Relaxed surfaces of HfZrSe (P4/nmm)

Miller indices refer to the conventional cell with roughly a = 3.8 Å, c = 9.1 Å. A slab's termination, or an adsorbate's site, needn't be the most stable one. Unless it was free, the lattice is the bulk crystal's, which may come from another functional.

A (001) slab (4 Hf, 4 Se and 4 Zr atoms), relaxed in r2SCAN:
12
Lattice="3.772 0 0 0 3.772 0 0 0 30.7117" pbc="T T F"
Se 2.829 2.829 7.427
Zr 0.943 0.943 8.365
Hf 2.829 2.829 10.253
Hf 0.943 0.943 11.448
Zr 2.829 2.829 13.378
Se 0.943 0.943 14.221
Se 2.829 2.829 16.49
Zr 0.943 0.943 17.334
Hf 2.829 2.829 19.264
Hf 0.943 0.943 20.459
Zr 2.829 2.829 22.346
Se 0.943 0.943 23.285

A (110) slab (10 Hf, 10 Se and 10 Zr atoms), relaxed in r2SCAN:
30
Lattice="5.3344 0 0 0 8.9916 0 0 0 25.6687" pbc="T T F"
Se 2.667 3.278 7.324
Se 0 5.714 7.324
Hf 2.667 0.571 7.523
Hf 0 8.42 7.523
Zr 0 2.521 7.651
Zr 2.667 6.471 7.651
Zr 2.667 2.565 10.136
Zr 0 6.427 10.136
Hf 0 0.603 10.197
Se 0 3.377 10.19
Se 2.667 5.614 10.19
Hf 2.667 8.388 10.197
Hf 2.667 0.594 12.834
Zr 0 2.536 12.834
Se 2.667 3.361 12.834
Se 0 5.63 12.834
Zr 2.667 6.456 12.834
Hf 0 8.398 12.834
Hf 0 0.603 15.472
Zr 2.667 2.565 15.533
Se 0 3.377 15.479
Se 2.667 5.614 15.479
Zr 0 6.427 15.533
Hf 2.667 8.388 15.472
Zr 0 2.521 18.018
Zr 2.667 6.471 18.018
Hf 2.667 0.571 18.146
Hf 0 8.42 18.146
Se 2.667 3.278 18.345
Se 0 5.714 18.345

A (101) slab (10 Hf, 10 Se and 10 Zr atoms), relaxed in r2SCAN:
30
Lattice="3.772 0 0 0 9.7507 0 0 0 31.5311" pbc="T T F"
Se 2.829 9.202 7.463
Hf 0.943 7.171 7.835
Zr 2.829 4.977 8.815
Zr 0.943 0.565 9.149
Se 0.943 3.281 9.982
Hf 2.829 7.818 10.02
Se 2.829 0.586 11.114
Hf 0.943 5.841 11.146
Zr 2.829 3.363 12.128
Zr 0.943 8.807 12.434
Hf 2.829 6.276 13.354
Se 0.943 1.923 13.614
Se 2.829 8.819 14.483
Hf 0.943 4.463 14.661
Zr 2.829 1.977 15.659
Zr 0.943 7.311 15.873
Hf 2.829 4.824 16.87
Se 0.943 0.468 17.048
Se 2.829 7.365 17.917
Hf 0.943 3.011 18.177
Zr 2.829 0.48 19.098
Zr 0.943 5.925 19.403
Hf 2.829 3.446 20.385
Se 0.943 8.701 20.417
Hf 0.943 1.469 21.511
Se 2.829 6.007 21.55
Zr 2.829 8.722 22.382
Zr 0.943 4.31 22.716
Hf 2.829 2.117 23.696
Se 0.943 0.086 24.068

A (111) slab (10 Hf, 10 Se and 10 Zr atoms), relaxed in r2SCAN:
30
Lattice="5.3344 0 0 2.6672 9.3789 0 0 0 27.1393" pbc="T T F"
Se 5.334 5.332 7.356
Zr 2.667 5.998 7.927
Hf 5.334 7.832 8.319
Hf 2.667 8.898 8.713
Se 5.334 2.122 9.27
Zr 2.667 1.312 9.363
Se 2.667 4.278 10.006
Zr 5.334 5.056 10.203
Hf 2.667 6.934 10.885
Hf 5.334 8.079 11.23
Zr 5.334 0.589 11.771
Se 2.667 1.335 12.037
Se 5.334 3.506 12.559
Zr 2.667 4.29 12.806
Hf 5.334 6.152 13.38
Hf 2.667 7.297 13.759
Zr 5.334 9.158 14.333
Se 5.334 0.563 14.58
Se 2.667 2.734 15.103
Zr 5.334 3.481 15.368
Hf 2.667 5.369 15.909
Hf 5.334 6.514 16.255
Zr 2.667 8.393 16.936
Se 5.334 9.17 17.133
Zr 2.667 2.758 17.776
Se 5.334 1.948 17.869
Hf 5.334 4.55 18.426
Hf 2.667 5.616 18.821
Zr 5.334 7.45 19.212
Se 2.667 8.117 19.783

A (221) slab (18 Hf, 18 Se and 18 Zr atoms), relaxed in r2SCAN with the first 20 atoms held:
54
Lattice="5.3344 0 0 2.6672 18.18 0 0 0 26.5392" pbc="T T F"
Se 5.334 11.631 11.124
Se 2.667 13.878 11.457
Zr 5.334 14.713 11.581
Hf 2.667 16.625 11.865
Hf 5.334 17.778 12.036
Zr 5.334 1.511 12.32
Se 2.667 2.345 12.443
Se 5.334 4.592 12.777
Zr 2.667 5.427 12.9
Hf 5.334 7.339 13.184
Hf 2.667 8.493 13.355
Zr 5.334 10.405 13.639
Se 2.667 11.24 13.763
Se 5.334 13.487 14.096
Zr 2.667 14.321 14.22
Hf 5.334 16.234 14.503
Hf 2.667 17.387 14.674
Zr 2.667 1.119 14.958
Se 5.334 1.954 15.082
Se 2.667 4.201 15.415
Se 5.334 5.661 7.344
Zr 2.667 6.406 7.804
Hf 5.334 8.287 7.903
Hf 2.667 9.402 8.129
Se 2.667 12.081 8.304
Zr 5.334 11.296 8.503
Se 5.334 14.378 8.654
Zr 2.667 15.077 9.068
Hf 5.334 17.019 9.22
Hf 2.667 18.139 9.383
Se 5.334 2.649 9.638
Zr 2.667 1.837 9.804
Se 2.667 4.981 10.111
Zr 5.334 5.777 10.195
Hf 2.667 7.75 10.563
Hf 5.334 8.913 10.752
Zr 2.667 10.876 10.988
Zr 5.334 4.956 15.551
Hf 2.667 6.919 15.787
Hf 5.334 8.082 15.976
Zr 2.667 10.055 16.344
Se 5.334 10.852 16.429
Zr 5.334 13.995 16.736
Se 2.667 13.183 16.901
Hf 2.667 15.873 17.156
Hf 5.334 16.994 17.319
Zr 5.334 0.755 17.471
Se 2.667 1.454 17.885
Zr 2.667 4.536 18.036
Se 5.334 3.751 18.235
Hf 5.334 6.43 18.411
Hf 2.667 7.546 18.636
Zr 5.334 9.427 18.735
Se 2.667 10.172 19.195

A (113) slab (12 Hf, 12 Se and 12 Zr atoms), relaxed in r2SCAN:
36
Lattice="5.3344 0 0 2.6672 12.0364 0 0 0 29.4298" pbc="T T F"
Se 5.334 3.547 7.56
Zr 2.667 3.976 8.324
Se 2.667 1.565 9.518
Hf 5.334 5.474 9.455
Zr 5.334 2.268 10.078
Hf 2.667 6.306 10.219
Hf 2.667 3.649 11.427
Se 2.667 11.876 11.407
Zr 5.334 7.626 11.61
Se 2.667 8.384 11.861
Zr 2.667 0.503 12.051
Hf 5.334 4.523 12.228
Hf 5.334 1.873 13.341
Se 5.334 10.057 13.341
Zr 2.667 6.008 13.508
Zr 2.667 10.646 13.933
Se 5.334 6.545 14.078
Hf 2.667 2.747 14.179
Hf 2.667 0.049 15.251
Se 2.667 8.287 15.352
Zr 5.334 4.186 15.497
Zr 5.334 8.824 15.922
Hf 5.334 0.922 16.089
Se 2.667 4.775 16.088
Hf 2.667 10.309 17.202
Zr 2.667 2.293 17.379
Se 5.334 6.448 17.569
Zr 2.667 7.206 17.82
Se 5.334 2.956 18.023
Hf 5.334 11.183 18.002
Hf 5.334 8.526 19.211
Zr 5.334 0.528 19.352
Se 2.667 1.23 19.912
Hf 2.667 9.358 19.975
Zr 5.334 10.856 21.106
Se 2.667 11.285 21.87

A (310) slab (18 Hf, 18 Se and 18 Zr atoms), relaxed in r2SCAN:
54
Lattice="8.9916 0 0 0 11.928 0 0 0 25.7352" pbc="T T F"
Zr 1.627 10.279 7.52
Hf 7.968 11.058 7.771
Se 0.992 5.753 8.288
Se 3.272 1.856 8.541
Se 5.774 7.781 8.562
Hf 8.47 8.067 8.577
Hf 0.613 1.495 8.651
Zr 6.572 1.584 8.846
Zr 2.647 7.839 8.85
Se 3.364 10.238 9.739
Hf 8.433 4.102 9.795
Se 5.738 4.157 9.756
Zr 2.551 4.109 9.885
Zr 6.314 10.123 9.958
Hf 0.638 10.199 10.159
Zr 2.572 0.615 11.032
Hf 0.606 6.619 11.03
Zr 6.433 6.555 10.998
Se 5.587 0.597 11.132
Se 3.395 6.483 11.094
Hf 8.354 0.642 11.154
Zr 6.443 2.985 12.25
Zr 2.648 8.952 12.232
Hf 0.609 2.98 12.308
Se 3.362 2.987 12.292
Se 5.577 8.9 12.3
Hf 8.296 8.938 12.35
Se 5.629 5.362 13.443
Hf 8.382 5.37 13.427
Hf 0.696 11.339 13.385
Se 3.414 11.377 13.435
Zr 2.548 5.365 13.485
Zr 6.343 11.326 13.504
Se 5.596 1.866 14.641
Hf 0.638 7.708 14.581
Se 3.405 7.753 14.603
Hf 8.385 1.73 14.705
Zr 2.559 1.794 14.738
Zr 6.42 7.735 14.703
Hf 8.353 10.078 15.576
Zr 2.677 10.155 15.777
Hf 0.558 4.248 15.94
Zr 6.441 4.241 15.85
Se 3.254 4.192 15.979
Se 5.628 10.04 15.996
Zr 6.345 0.51 16.885
Zr 2.419 6.766 16.89
Hf 8.379 6.855 17.084
Hf 0.522 0.282 17.158
Se 3.218 0.569 17.173
Se 5.72 6.493 17.194
Se 7.999 2.597 17.447
Hf 1.024 9.219 17.964
Zr 7.365 9.998 18.215

A (112) slab (10 Hf, 10 Se and 10 Zr atoms), relaxed in r2SCAN with the first 12 atoms held:
30
Lattice="5.3344 0 0 0 10.4549 0 0 0 27.6043" pbc="T T F"
Hf 0 6.193 11.806
Se 0 1.441 12.088
Zr 2.667 2.167 12.518
Zr 2.667 7.856 12.792
Se 0 8.582 13.223
Hf 0 3.83 13.505
Hf 2.667 4.832 14.1
Se 2.667 0.08 14.382
Zr 0 0.806 14.812
Zr 0 6.495 15.086
Se 2.667 7.221 15.517
Hf 2.667 2.469 15.799
Se 0 4.326 7.499
Zr 2.667 4.917 8.154
Hf 0 6.626 8.922
Hf 2.667 7.577 9.55
Se 2.667 2.79 9.791
Zr 0 3.545 10.215
Zr 0 9.163 10.622
Se 2.667 9.94 10.802
Hf 2.667 5.176 11.228
Hf 0 3.486 16.376
Se 0 9.177 16.802
Zr 2.667 9.954 16.983
Zr 2.667 5.117 17.389
Se 0 5.872 17.813
Hf 0 1.085 18.054
Hf 2.667 2.036 18.682
Zr 0 3.745 19.45
Se 2.667 4.336 20.105

A (320) slab (22 Hf, 22 Se and 22 Zr atoms), relaxed in r2SCAN:
66
Lattice="8.9916 0 0 0 13.6 0 0 0 25.9846" pbc="T T F"
Se 3.333 12.905 7.359
Hf 0.69 12.934 7.689
Se 5.704 2.065 7.795
Zr 6.496 13.125 7.862
Hf 8.443 1.898 8.029
Zr 2.586 1.84 8.161
Se 3.268 4.522 8.378
Hf 0.574 4.481 8.608
Zr 6.464 4.476 8.709
Se 5.727 7.124 8.89
Hf 8.437 7.094 9.081
Zr 2.513 7.039 9.211
Hf 0.574 9.741 9.538
Se 3.289 9.659 9.465
Zr 6.476 9.651 9.704
Zr 2.587 12.292 10.066
Se 5.603 12.235 10.188
Hf 8.385 12.306 10.197
Hf 0.616 1.286 10.62
Zr 6.339 1.315 10.573
Se 3.384 1.321 10.654
Zr 2.556 3.938 11.148
Se 5.615 3.943 11.193
Hf 8.383 3.912 11.205
Hf 0.594 6.534 11.707
Se 3.367 6.545 11.709
Zr 6.434 6.563 11.667
Zr 2.546 9.17 12.189
Se 5.621 9.151 12.23
Hf 8.399 9.154 12.204
Hf 0.601 11.762 12.748
Se 3.358 11.763 12.717
Zr 6.441 11.781 12.759
Zr 2.55 0.773 13.225
Hf 8.39 0.791 13.236
Se 5.634 0.791 13.267
Hf 0.593 3.4 13.781
Se 3.37 3.402 13.755
Zr 6.446 3.383 13.796
Zr 2.557 5.991 14.318
Se 5.625 6.009 14.276
Hf 8.398 6.019 14.278
Hf 0.609 8.642 14.78
Se 3.376 8.611 14.791
Zr 6.436 8.616 14.836
Se 5.607 11.233 15.331
Zr 2.652 11.238 15.412
Hf 8.375 11.268 15.365
Hf 0.607 0.248 15.788
Se 3.389 0.318 15.796
Zr 6.405 0.262 15.918
Zr 2.516 2.903 16.28
Hf 8.417 2.813 16.447
Se 5.703 2.895 16.519
Zr 6.478 5.515 16.774
Hf 0.555 5.459 16.903
Se 3.264 5.43 17.094
Zr 2.527 8.077 17.276
Hf 8.418 8.073 17.376
Se 5.724 8.032 17.607
Zr 6.406 10.713 17.824
Hf 0.549 10.656 17.956
Zr 2.496 13.028 18.122
Se 3.287 10.489 18.19
Hf 8.301 13.22 18.296
Se 5.659 13.249 18.626

A (223) slab (18 Hf, 18 Se and 18 Zr atoms), relaxed in r2SCAN with the first 24 atoms held:
54
Lattice="5.3344 0 0 2.6672 19.683 0 0 0 27.4792" pbc="T T F"
Se 2.667 0.359 11.45
Hf 5.334 7.121 11.54
Zr 2.667 13.589 11.498
Zr 2.667 8.888 12.326
Hf 5.334 15.355 12.284
Se 5.334 2.435 12.374
Zr 2.667 3.206 12.717
Se 5.334 9.659 12.669
Hf 2.667 16.421 12.758
Hf 5.334 4.972 13.503
Zr 5.334 18.187 13.544
Se 2.667 11.734 13.592
Zr 5.334 12.505 13.935
Se 2.667 18.958 13.887
Hf 2.667 6.037 13.977
Hf 2.667 14.271 14.721
Se 2.667 1.35 14.811
Zr 5.334 7.803 14.762
Se 2.667 8.574 15.106
Zr 5.334 2.121 15.154
Hf 5.334 15.337 15.195
Hf 2.667 3.888 15.939
Se 5.334 10.65 16.029
Zr 2.667 17.103 15.981
Se 5.334 4.767 7.483
Zr 2.667 5.432 8.064
Hf 5.334 7.218 8.626
Se 2.667 14.159 8.655
Hf 2.667 8.238 9.145
Zr 5.334 14.778 9.262
Hf 2.667 16.56 9.848
Se 2.667 3.502 9.936
Zr 5.334 9.935 10.014
Se 2.667 10.744 10.087
Zr 5.334 4.305 10.271
Hf 5.334 17.571 10.365
Hf 2.667 6.044 11.085
Se 5.334 12.812 11.124
Zr 2.667 19.259 11.252
Zr 2.667 11.433 16.227
Hf 5.334 4.965 16.394
Se 5.334 17.88 16.355
Hf 5.334 13.121 17.114
Zr 2.667 6.704 17.209
Se 5.334 0.265 17.393
Zr 2.667 1.073 17.465
Se 5.334 7.507 17.544
Hf 2.667 14.132 17.631
Zr 5.334 15.914 18.217
Hf 5.334 2.771 18.334
Se 2.667 16.533 18.824
Hf 2.667 3.791 18.854
Zr 5.334 5.577 19.415
Se 2.667 6.242 19.996

A (311) slab (18 Hf, 18 Se and 18 Zr atoms), relaxed in r2SCAN:
54
Lattice="9.7507 0 0 4.3774 11.0957 0 0 0 25.3432" pbc="T T F"
Se 9.47 8.573 7.385
Zr 8.087 2.553 7.988
Hf 11.752 7.558 7.972
Se 3.558 0.697 8.241
Hf 1.091 1.501 8.27
Se 7.811 5.22 8.535
Zr 4.809 6.454 8.562
Hf 10.429 4.352 8.935
Zr 10.636 10.51 8.874
Hf 3.861 9.505 9.124
Se 6.336 8.456 9.453
Zr 3.473 3.111 9.58
Se 6.26 2.008 9.884
Zr 9.198 7.278 9.864
Hf 8.836 0.978 10.35
Hf 12.125 6.125 10.445
Zr 6.451 10.938 10.642
Se 4.935 5.091 10.821
Zr 7.757 4.004 11.123
Se 9.197 9.805 11.051
Hf 11.764 8.832 11.393
Hf 10.684 2.844 11.538
Zr 4.932 7.7 11.826
Se 3.46 1.825 11.983
Se 7.729 6.574 12.183
Zr 6.284 0.725 12.317
Hf 10.273 5.573 12.544
Hf 13.606 10.651 12.799
Zr 3.467 4.405 13.026
Se 6.399 9.651 13.16
Se 6.29 3.304 13.361
Zr 9.196 8.525 13.517
Hf 8.818 2.285 13.805
Hf 12.114 7.393 13.951
Zr 1.994 1.125 14.22
Se 4.931 6.42 14.292
Se 4.816 0.038 14.522
Zr 7.677 5.287 14.702
Hf 11.754 10.1 14.898
Hf 10.666 4.151 14.994
Se 3.491 3.121 15.459
Zr 4.93 8.947 15.479
Zr 6.278 2.018 15.763
Se 7.792 7.769 15.891
Hf 10.267 6.72 16.219
Hf 9.072 0.777 16.408
Zr 3.493 5.714 16.469
Zr 9.319 9.77 16.781
Se 6.317 11.004 16.808
Hf 8.66 3.628 17.074
Se 6.193 4.432 17.103
Zr 1.664 2.576 17.355
Hf 12.127 8.667 17.372
Se 4.658 7.652 17.958
